Relaxed surfaces of Zr2N2Te (P-3m1)

Miller indices refer to the conventional cell with roughly a = 3.7 Å, c = 7.1 Å. A slab's termination, or an adsorbate's site, needn't be the most stable one. Unless it was free, the lattice is the bulk crystal's, which may come from another functional.

A (01-11) slab (10 N, 5 Te and 10 Zr atoms), relaxed in r2SCAN:
25
Lattice="3.6962 0 0 -1.8481 7.7847 0 0 0 28.3734" pbc="T T F"
N 1.848 4.327 7.679
Te 0 0.093 7.792
Zr 0 5.12 8.333
Zr 1.848 2.466 8.544
N 0 3.221 9.343
N 0 5.785 10.382
Zr 1.848 6.574 11.193
Te 1.848 1.232 11.256
Zr 0 3.814 11.368
N 1.848 4.623 12.124
N 1.848 7.102 13.321
Zr 1.848 0.108 14.133
Te 0 2.632 14.187
Zr 1.848 5.157 14.24
N 0 5.948 15.052
N 1.848 0.642 16.249
Zr 0 1.451 17.006
Te 1.848 4.033 17.118
Zr 0 6.475 17.18
N 1.848 7.265 17.991
N 0 2.044 19.031
Zr 1.848 2.799 19.829
Zr 0 0.145 20.04
Te 0 5.171 20.581
N 1.848 0.938 20.694

A (0001) slab (8 N, 4 Te and 8 Zr atoms), relaxed in r2SCAN:
20
Lattice="3.6962 0 0 0 6.402 0 0 0 29.1923" pbc="T T F"
Te 0 0.111 7.609
Zr 1.848 5.449 9.682
Zr 0 2.075 9.884
N 0 4.172 10.025
N 1.848 1.128 10.242
N 1.848 5.332 11.88
N 0 2.132 12.008
Zr 0 4.276 12.266
Zr 1.848 1.054 12.393
Te 1.848 3.233 14.584
Te 0 6.37 14.608
Zr 0 2.147 16.799
Zr 1.848 5.327 16.927
N 1.848 1.069 17.184
N 0 4.271 17.312
N 0 2.073 18.95
N 1.848 5.431 19.167
Zr 1.848 1.126 19.308
Zr 0 4.154 19.51
Te 1.848 3.09 21.583

A (10-10) slab (20 N, 10 Te and 20 Zr atoms), relaxed in r2SCAN:
50
Lattice="7.0961 0 0 0 7.3924 0 0 0 31.005" pbc="T T F"
Te 1.523 0 6.575
Zr 2.435 1.712 8.675
N 4.44 1.813 8.744
N 4.44 5.579 8.744
Zr 2.436 5.68 8.674
N 2.603 3.696 9.596
Zr 4.765 3.696 9.648
Zr 4.877 0 9.708
N 2.692 0 9.799
Te 0.034 1.862 10.53
Te 0.034 5.531 10.529
Zr 2.236 3.697 11.734
N 4.408 3.697 11.758
Zr 2.246 0 11.857
N 4.447 0 11.856
Zr 4.817 1.86 12.833
Zr 4.818 5.533 12.832
N 2.653 1.869 12.851
N 2.653 5.523 12.854
Te 7.083 3.698 13.863
Te 0.006 7.391 13.889
N 4.431 1.848 14.97
Zr 2.267 1.852 14.977
Zr 2.261 5.54 14.979
N 4.435 5.545 14.972
N 2.665 0 16.035
N 2.661 3.696 16.033
Zr 4.835 3.701 16.026
Zr 4.829 7.388 16.028
Te 7.091 1.85 17.116
Te 0.014 5.543 17.142
Zr 2.278 3.708 18.173
N 4.443 3.717 18.151
Zr 2.279 7.381 18.172
N 4.443 7.371 18.154
N 2.649 1.848 19.149
Zr 4.851 1.848 19.148
N 2.688 5.544 19.247
Zr 4.861 5.544 19.271
Te 7.062 3.71 20.476
Te 7.062 7.379 20.475
N 4.404 1.848 21.206
Zr 2.219 1.848 21.297
Zr 2.331 5.544 21.357
N 4.493 5.544 21.409
N 2.656 0.035 22.261
Zr 4.661 0.136 22.33
Zr 4.66 3.56 22.331
N 2.656 3.661 22.261
Te 5.573 1.848 24.43
